Relaxed surfaces of ZrNbNi6 (P-6m2)

Miller indices refer to the conventional cell with roughly a = 5.1 Å, c = 4.3 Å. A slab's termination, or an adsorbate's site, needn't be the most stable one. Unless it was free, the lattice is the bulk crystal's, which may come from another functional.

A (20-21) slab (6 Nb, 36 Ni and 6 Zr atoms), relaxed in PBEsol with the first 16 atoms held:
48
Lattice="5.1467 0 0 2.5734 9.6298 0 0 0 25.3132" pbc="T T F"
Ni 1.252 2.743 11.504
Ni 3.894 2.743 11.504
Ni 2.573 7.585 11.451
Zr 5.147 7.567 11.486
Ni 1.217 0.191 11.78
Ni 3.93 0.191 11.78
Nb 2.573 4.987 11.815
Ni 5.147 4.95 11.887
Ni 5.147 1.739 13.426
Zr 2.573 1.72 13.462
Ni 3.894 6.526 13.479
Ni 6.399 6.526 13.479
Ni 1.217 3.975 13.755
Ni 3.93 3.975 13.755
Nb 2.573 8.771 13.791
Ni 5.147 8.734 13.862
Zr 5.147 0.016 7.502
Ni 2.573 0.078 7.634
Ni 1.35 4.925 7.615
Ni 3.797 4.925 7.615
Ni 1.356 2.285 7.84
Ni 3.791 2.285 7.84
Nb 5.147 7.054 7.932
Ni 2.573 7.05 8.019
Ni 2.573 3.848 9.484
Zr 5.147 3.802 9.457
Ni 3.808 8.605 9.52
Ni 6.485 8.605 9.52
Nb 2.573 1.271 9.78
Ni 3.799 6.062 9.844
Ni 6.494 6.062 9.844
Ni 5.147 1.128 9.892
Ni 5.147 5.55 15.368
Ni 1.29 0.633 15.452
Ni 3.856 0.633 15.452
Zr 2.573 5.432 15.48
Ni 3.909 7.757 15.742
Ni 6.385 7.757 15.742
Ni 2.573 2.845 15.823
Nb 5.147 2.891 15.826
Ni 5.147 9.273 17.268
Ni 1.297 4.395 17.465
Ni 3.85 4.395 17.465
Zr 2.573 9.214 17.546
Ni 1.338 1.854 17.626
Ni 3.809 1.854 17.626
Nb 5.147 6.634 17.588
Ni 2.573 6.547 17.696

A (10-10) slab (3 Nb, 18 Ni and 3 Zr atoms), relaxed in PBEsol with the first 8 atoms held:
24
Lattice="4.2681 0 0 0 5.1467 0 0 0 26.9458" pbc="T T F"
Ni 2.134 1.217 11.957
Ni 2.134 3.93 11.957
Ni 0 0 12.701
Zr 0 2.573 12.74
Nb 2.134 0 14.226
Ni 2.134 2.573 14.306
Ni 0 1.321 14.989
Ni 0 3.826 14.989
Ni 2.134 1.365 7.592
Ni 2.134 3.782 7.592
Zr 0 0 8.242
Ni 0 2.573 8.243
Nb 2.134 2.573 9.714
Ni 2.134 0 9.87
Ni 0 1.234 10.529
Ni 0 3.913 10.529
Ni 2.134 1.358 16.407
Ni 2.134 3.788 16.407
Ni 0 2.573 17.11
Zr 0 0 17.287
Nb 2.134 2.573 18.631
Ni 2.134 0 18.87
Ni 0 1.296 19.421
Ni 0 3.851 19.421

A (0001) slab (3 Nb, 18 Ni and 3 Zr atoms), relaxed in PBEsol with the first 8 atoms held:
24
Lattice="5.1467 0 0 -2.5734 4.4572 0 0 0 25.6702" pbc="T T F"
Zr 0 0 11.768
Ni 2.573 0.04 11.768
Ni 1.321 2.209 11.768
Ni 3.826 2.209 11.768
Ni 1.356 0.783 13.902
Ni 3.79 0.783 13.902
Ni 2.573 2.891 13.902
Nb 0 2.971 13.902
Zr 0 0 7.483
Ni -1.266 2.24 7.615
Ni 1.266 2.24 7.615
Ni 0 4.433 7.615
Ni 1.346 0.777 9.634
Ni 3.801 0.777 9.634
Ni 2.573 2.903 9.634
Nb 0 2.971 9.652
Ni 2.573 0.045 16.024
Ni 1.326 2.206 16.024
Ni 3.821 2.206 16.024
Zr 0 0 16.053
Nb 0 2.971 18.039
Ni 1.297 0.749 18.123
Ni 3.849 0.749 18.123
Ni 2.573 2.959 18.123

A (10-11) slab (4 Nb, 24 Ni and 4 Zr atoms), relaxed in PBEsol with the first 12 atoms held:
32
Lattice="5.1467 0 0 2.5734 6.1711 0 0 0 26.7754" pbc="T T F"
Nb 2.573 0.403 11.597
Ni 5.147 0.345 11.652
Ni 2.573 2.98 12.083
Zr 5.147 2.952 12.11
Ni 3.79 4.993 13.11
Ni 6.503 4.993 13.11
Ni 1.252 1.328 13.665
Ni 3.894 1.328 13.665
Ni 5.147 3.297 14.735
Nb 2.573 3.355 14.679
Ni 2.573 5.932 15.166
Zr 5.147 5.904 15.193
Ni 1.333 1.818 7.655
Ni 3.814 1.818 7.655
Nb 5.147 3.706 8.598
Ni 2.573 3.567 8.724
Zr 2.573 6.163 8.854
Ni 2.573 0.076 9.029
Ni 1.323 2.016 10.078
Ni 3.823 2.016 10.078
Ni 3.81 4.586 10.598
Ni 6.484 4.586 10.598
Ni 1.234 1.767 16.203
Ni 3.913 1.767 16.203
Ni 3.853 4.234 16.711
Ni 6.44 4.234 16.711
Ni 2.573 0.04 17.729
Nb 5.147 0.135 17.792
Ni 5.147 2.729 18.135
Zr 2.573 2.514 18.394
Ni 3.903 4.66 19.086
Ni 6.39 4.66 19.086

A (30-32) slab (9 Nb, 54 Ni and 9 Zr atoms), relaxed in PBEsol with the first 28 atoms held:
72
Lattice="5.1467 0 0 0 15.6018 0 0 0 25.9247" pbc="T T F"
Ni 1.217 11.751 11.109
Ni 3.93 11.751 11.109
Ni 1.252 14.317 11.158
Ni 3.894 14.317 11.158
Ni 2.573 3.525 11.719
Ni 0 0.857 11.817
Nb 2.573 0.903 11.751
Zr 0 3.503 11.751
Ni 1.356 5.702 12.328
Ni 3.79 5.702 12.328
Ni 1.321 8.268 12.377
Ni 3.826 8.268 12.377
Ni 0 13.078 12.938
Ni 2.573 10.409 13.037
Nb 0 10.455 12.971
Zr 2.573 13.055 12.971
Ni 1.217 15.254 13.547
Ni 3.93 15.254 13.547
Ni 1.252 2.218 13.597
Ni 3.894 2.218 13.597
Nb 2.573 4.405 14.19
Zr 0 7.006 14.19
Ni 2.573 7.028 14.158
Ni 0 4.359 14.256
Ni 1.356 9.204 14.767
Ni 3.79 9.204 14.767
Ni 1.321 11.77 14.816
Ni 3.826 11.77 14.816
Ni 1.343 1.529 7.629
Ni 3.804 1.529 7.629
Zr 2.573 6.099 8.067
Nb 0 3.548 8.194
Ni 0 6.152 8.199
Ni 2.573 3.505 8.311
Ni 1.217 8.296 8.683
Ni 3.929 8.296 8.683
Ni 1.232 10.91 8.772
Ni 3.915 10.91 8.772
Zr 0 15.544 9.156
Ni 2.573 0.051 9.312
Nb 2.573 13.014 9.342
Ni 0 12.933 9.445
Ni 1.331 2.192 9.943
Ni 3.815 2.192 9.943
Ni 1.339 4.814 9.968
Ni 3.808 4.814 9.968
Nb 0 7.043 10.491
Ni 0 9.622 10.511
Zr 2.573 9.58 10.481
Ni 2.573 6.888 10.584
Ni 0 1.008 15.342
Zr 2.573 0.875 15.437
Nb 0 13.926 15.465
Ni 2.573 13.884 15.462
Ni 1.238 3.133 15.977
Ni 3.909 3.133 15.977
Ni 1.289 5.661 16.006
Ni 3.858 5.661 16.006
Ni 2.573 10.555 16.494
Ni 0 7.831 16.613
Nb 2.573 7.913 16.655
Zr 0 10.431 16.751
Ni 1.334 12.677 17.13
Ni 3.813 12.677 17.13
Ni 1.295 15.198 17.285
Ni 3.851 15.198 17.285
Nb 0 1.8 17.688
Ni 0 4.417 17.682
Ni 2.573 1.679 17.787
Zr 2.573 4.296 17.962
Ni 1.238 6.532 18.236
Ni 3.909 6.532 18.236

A (10-12) slab (6 Nb, 36 Ni and 6 Zr atoms), relaxed in PBEsol with the first 20 atoms held:
48
Lattice="5.1467 0 0 0 9.8834 0 0 0 25.9331" pbc="T T F"
Ni 1.252 7.856 10.734
Ni 3.894 7.856 10.734
Ni 1.356 1.628 11.35
Ni 3.79 1.628 11.35
Ni 0 5.899 11.671
Zr 2.573 5.863 11.688
Nb 2.573 9.465 12.329
Ni 0 9.392 12.364
Ni 1.321 3.835 12.659
Ni 3.826 3.835 12.659
Ni 1.217 7.491 13.274
Ni 3.93 7.491 13.274
Zr 0 1.843 13.613
Ni 2.573 1.879 13.595
Nb 0 5.445 14.254
Ni 2.573 5.372 14.289
Ni 1.252 9.699 14.584
Ni 3.894 9.699 14.584
Ni 1.356 3.471 15.199
Ni 3.79 3.471 15.199
Ni 1.277 9.629 7.651
Ni 3.87 9.629 7.651
Zr 2.573 4.056 7.937
Ni 0 4.019 8.034
Ni 0 7.61 8.483
Nb 2.573 7.776 8.567
Ni 1.314 2.044 8.796
Ni 3.833 2.044 8.796
Ni 1.224 5.696 9.368
Ni 3.923 5.696 9.368
Zr 0 0.004 9.767
Ni 2.573 0.114 9.759
Ni 2.573 3.53 10.418
Nb 0 3.605 10.383
Ni 0 7.763 15.485
Zr 2.573 7.686 15.552
Ni 0 1.273 16.217
Nb 2.573 1.438 16.173
Ni 1.321 5.606 16.548
Ni 3.825 5.606 16.548
Ni 1.245 9.255 17.176
Ni 3.901 9.255 17.176
Ni 2.573 3.637 17.415
Zr 0 3.55 17.514
Nb 0 7.282 17.842
Ni 2.573 7.231 17.959
Ni 1.361 1.555 18.265
Ni 3.786 1.555 18.265

A (30-31) slab (8 Nb, 48 Ni and 8 Zr atoms), relaxed in PBEsol with the first 24 atoms held:
64
Lattice="5.1467 0 0 2.5734 13.5579 0 0 0 25.6376" pbc="T T F"
Nb 2.573 1.527 11.046
Ni 5.147 1.501 11.122
Ni 3.826 12.819 11.065
Ni 6.468 12.819 11.065
Ni 2.573 8.075 11.71
Zr 5.147 8.062 11.747
Ni 3.79 10.335 11.709
Ni 6.503 10.335 11.709
Nb 2.573 5.558 12.449
Ni 1.252 3.292 12.468
Ni 3.894 3.292 12.468
Ni 5.147 5.531 12.525
Ni 1.217 0.808 13.113
Ni 3.93 0.808 13.113
Ni 2.573 12.106 13.113
Zr 5.147 12.093 13.151
Ni 3.894 7.323 13.871
Ni 6.399 7.323 13.871
Nb 2.573 9.589 13.852
Ni 5.147 9.562 13.928
Ni 5.147 2.579 14.516
Ni 1.217 4.838 14.516
Ni 3.93 4.838 14.516
Zr 2.573 2.566 14.554
Zr 2.573 9.453 7.511
Ni 5.147 9.561 7.639
Ni 3.933 11.716 7.623
Ni 6.36 11.716 7.623
Ni 1.352 4.867 8.318
Ni 3.794 4.867 8.318
Nb 5.147 7.016 8.317
Ni 2.573 7.018 8.403
Ni 2.573 0.059 8.888
Zr 5.147 0.068 8.886
Ni 1.375 2.33 8.948
Ni 3.772 2.33 8.948
Nb 5.147 11.096 9.636
Ni 3.806 8.789 9.665
Ni 6.487 8.789 9.665
Ni 2.573 11.004 9.71
Zr 5.147 4.042 10.3
Ni 2.573 4.085 10.342
Ni 1.347 6.328 10.355
Ni 3.799 6.328 10.355
Ni 2.573 0.018 15.298
Nb 5.147 0.056 15.314
Ni 3.864 11.315 15.27
Ni 6.43 11.315 15.27
Ni 5.147 6.617 15.873
Ni 3.904 8.876 15.922
Ni 6.39 8.876 15.922
Zr 2.573 6.52 15.987
Nb 5.147 4.032 16.627
Ni 1.311 1.782 16.697
Ni 3.836 1.782 16.697
Ni 2.573 3.972 16.835
Ni 5.147 10.604 17.209
Ni 3.918 12.846 17.235
Ni 6.375 12.846 17.235
Zr 2.573 10.598 17.492
Nb 5.147 8.065 17.893
Ni 1.293 5.831 18.023
Ni 3.853 5.831 18.023
Ni 2.573 7.987 18.027

A (30-31) slab (8 Nb, 48 Ni and 8 Zr atoms), relaxed in PBEsol with the first 24 atoms held:
64
Lattice="5.1467 0 0 2.5734 13.5579 0 0 0 25.5236" pbc="T T F"
Zr 0 0 11.008
Ni 2.573 0.013 10.97
Ni 1.356 2.273 10.97
Ni 3.79 2.273 10.97
Ni 3.826 8.788 11.728
Ni 6.468 8.788 11.728
Nb 5.147 11.054 11.709
Ni 2.573 11.028 11.785
Ni 2.573 4.044 12.374
Zr 5.147 4.031 12.411
Ni 1.356 6.304 12.373
Ni 3.79 6.304 12.373
Nb 2.573 1.527 13.113
Ni 3.826 12.819 13.131
Ni 6.468 12.819 13.131
Ni 5.147 1.501 13.189
Ni 2.573 8.075 13.777
Zr 5.147 8.062 13.814
Ni 3.79 10.335 13.776
Ni 6.503 10.335 13.776
Ni 1.252 3.292 14.534
Ni 3.894 3.292 14.534
Nb 2.573 5.558 14.516
Ni 5.147 5.531 14.592
Ni 3.916 10.381 7.6
Ni 6.377 10.381 7.6
Nb 2.573 12.513 7.696
Ni 5.147 12.562 7.739
Zr 2.573 5.497 8.166
Ni 3.932 7.775 8.172
Ni 6.361 7.775 8.172
Ni 5.147 5.573 8.287
Ni 1.36 0.798 8.876
Ni 3.787 0.798 8.876
Nb 5.147 2.987 8.943
Ni 2.573 2.963 9.022
Zr 2.573 9.511 9.563
Ni 5.147 9.556 9.575
Ni 3.92 11.799 9.64
Ni 6.373 11.799 9.64
Nb 5.147 7.064 10.245
Ni 1.338 4.736 10.301
Ni 3.809 4.736 10.301
Ni 2.573 6.932 10.367
Ni 2.573 12.152 15.139
Ni 1.238 0.85 15.197
Ni 3.909 0.85 15.197
Zr 5.147 12.053 15.264
Ni 3.853 7.311 15.89
Ni 6.441 7.311 15.89
Nb 2.573 9.59 15.964
Ni 5.147 9.553 15.979
Ni 5.147 2.563 16.495
Ni 1.205 4.804 16.579
Ni 3.941 4.804 16.579
Zr 2.573 2.572 16.757
Nb 2.573 13.535 17.176
Ni 5.147 13.492 17.29
Ni 3.875 11.324 17.379
Ni 6.418 11.324 17.379
Ni 5.147 6.611 17.751
Ni 3.897 8.809 17.881
Ni 6.396 8.809 17.881
Zr 2.573 6.541 17.999

A (11-21) slab (5 Nb, 30 Ni and 5 Zr atoms), relaxed in PBEsol with the first 16 atoms held:
40
Lattice="6.6862 0 0 0.7437 6.6447 0 0 0 25.0061" pbc="T T F"
Ni 0.744 3.681 10.836
Ni 3.689 0.335 10.895
Nb 6.068 1.44 10.865
Ni 3.043 4.822 10.865
Ni 1.169 5.975 11.908
Ni 1.76 1.521 11.967
Ni 4.087 2.604 12.027
Zr 5.449 4.873 11.967
Ni 3.468 6.118 13.04
Ni 5.024 0.614 13.069
Ni 6.413 2.772 13.098
Nb 2.106 3.877 13.069
Ni 3.15 1.767 14.111
Zr 0.744 0.665 14.171
Ni 4.485 3.958 14.171
Ni 6.811 5.041 14.231
Zr 0.049 0.036 7.603
Ni 2.467 1.183 7.667
Ni 3.829 3.322 7.674
Ni 6.116 4.405 7.787
Ni 4.773 1.239 8.619
Nb 4.106 5.659 8.638
Ni 0.355 2.366 8.666
Ni 1.732 4.586 8.681
Ni 5.159 3.52 9.749
Ni 1.35 0.146 9.817
Zr 2.742 2.458 9.762
Ni 6.485 5.764 9.758
Ni 5.429 1.954 15.204
Ni 1.072 3.033 15.254
Ni 2.434 5.172 15.276
Nb 4.806 6.296 15.267
Ni 5.834 4.187 16.331
Ni 7.169 6.36 16.394
Ni 2.018 0.807 16.473
Zr 3.448 3.03 16.511
Nb 6.757 2.066 17.247
Ni 1.38 4.34 17.271
Ni 3.784 5.474 17.322
Ni 4.447 0.788 17.369

A (21-31) slab (7 Nb, 42 Ni and 7 Zr atoms), relaxed in PBEsol with the first 20 atoms held:
56
Lattice="6.6862 0 0 -3.218 9.3449 0 0 0 25.8842" pbc="T T F"
Ni 5.131 3.944 11.29
Nb 0.125 8.636 11.347
Zr 2.725 2.888 11.608
Ni -2.254 7.57 11.636
Ni 3.043 5.466 12.116
Ni 1.362 0.697 12.201
Ni 0.744 4.35 12.357
Ni 2.504 8.975 12.398
Nb -0.619 2.179 12.914
Ni 1.169 6.831 12.857
Ni 3.689 1.113 13.203
Zr -1.237 5.775 13.175
Ni -0.919 8.353 13.683
Ni 4.087 3.584 13.768
Ni 3.468 7.238 13.924
Ni 1.76 2.518 13.965
Ni 0.425 0.374 14.424
Nb 2.106 5.067 14.481
Zr 1.487 8.663 14.742
Ni -0.273 4 14.77
Ni 3.364 1.548 7.712
Ni 1.139 0.337 7.82
Ni 2.823 4.984 7.82
Ni 3.204 7.533 8.209
Nb 1.394 2.824 8.357
Zr 0.753 6.452 8.419
Ni 5.685 1.9 8.539
Ni 1.069 9.019 8.977
Ni -0.589 4.269 9.115
Ni -1.184 7.915 9.249
Ni 3.835 3.269 9.26
Nb 4.094 5.794 9.744
Ni 2.437 1.032 9.79
Zr 6.665 0.028 9.992
Ni 1.686 4.715 10.076
Ni 0.327 2.583 10.593
Ni 2.071 7.13 10.622
Ni 4.711 1.485 10.819
Ni -0.214 6.094 10.794
Ni 5.069 1.899 15.259
Ni 0.139 6.457 15.3
Ni 2.717 0.83 15.436
Ni 4.441 5.372 15.513
Ni 3.149 3.247 16.003
Nb -1.831 7.889 16.039
Ni 2.411 6.837 16.355
Zr 0.751 2.182 16.482
Ni 1.013 4.77 16.769
Ni 2.799 9.341 16.904
Ni 5.369 3.666 16.987
Ni 0.542 8.202 17.117
Nb 4.087 1.372 17.414
Ni -0.898 6.095 17.473
Ni 1.798 0.211 17.791
Zr 3.418 5.094 17.822
Ni 3.874 7.641 18.182

A (10-13) slab (8 Nb, 48 Ni and 8 Zr atoms), relaxed in PBEsol with the first 24 atoms held:
64
Lattice="5.1467 0 0 2.5734 14.0362 0 0 0 25.6533" pbc="T T F"
Ni 1.321 3.402 10.906
Ni 3.826 3.402 10.906
Ni 5.147 8.947 11.377
Nb 2.573 9.024 11.352
Ni 2.573 1.336 11.566
Zr 5.147 1.298 11.578
Ni 3.93 6.939 12.018
Ni 6.364 6.939 12.018
Ni 3.826 13.192 12.262
Ni 6.468 13.192 12.262
Ni 2.573 4.701 12.732
Nb 5.147 4.777 12.707
Ni 2.573 11.126 12.921
Zr 5.147 11.088 12.933
Ni 1.356 2.693 13.373
Ni 3.79 2.693 13.373
Ni 3.894 8.946 13.617
Ni 6.399 8.946 13.617
Nb 2.573 0.531 14.063
Ni 5.147 0.455 14.087
Zr 2.573 6.842 14.289
Ni 5.147 6.879 14.277
Ni 3.79 12.483 14.728
Ni 6.503 12.483 14.728
Zr 5.147 0.048 7.655
Ni 5.147 13.975 7.721
Ni 1.294 5.592 8.095
Ni 3.853 5.592 8.095
Ni 3.867 11.959 8.3
Ni 6.427 11.959 8.3
Ni 2.573 3.474 8.638
Nb 5.147 3.633 8.749
Zr 5.147 9.757 8.844
Ni 2.573 9.827 8.986
Ni 1.356 1.456 9.259
Ni 3.791 1.456 9.259
Ni 3.87 7.705 9.572
Ni 6.423 7.705 9.572
Ni 2.573 13.2 10.031
Nb 5.147 13.288 10.025
Zr 2.573 5.549 10.226
Ni 5.147 5.658 10.238
Ni 3.806 11.18 10.675
Ni 6.488 11.18 10.675
Ni 1.316 4.695 14.946
Ni 3.831 4.695 14.946
Ni 5.147 10.15 15.432
Nb 2.573 10.316 15.417
Zr 5.147 2.568 15.631
Ni 2.573 2.667 15.583
Ni 3.897 8.131 16.127
Ni 6.397 8.131 16.127
Ni 1.247 0.379 16.368
Ni 3.899 0.379 16.368
Ni 2.573 6.012 16.721
Nb 5.147 6.063 16.654
Ni 2.573 12.333 16.943
Zr 5.147 12.229 17.026
Ni 1.294 3.949 17.387
Ni 3.853 3.949 17.387
Ni 3.79 10.156 17.502
Ni 6.503 10.156 17.502
Nb 2.573 1.87 17.833
Ni 5.147 1.861 17.975
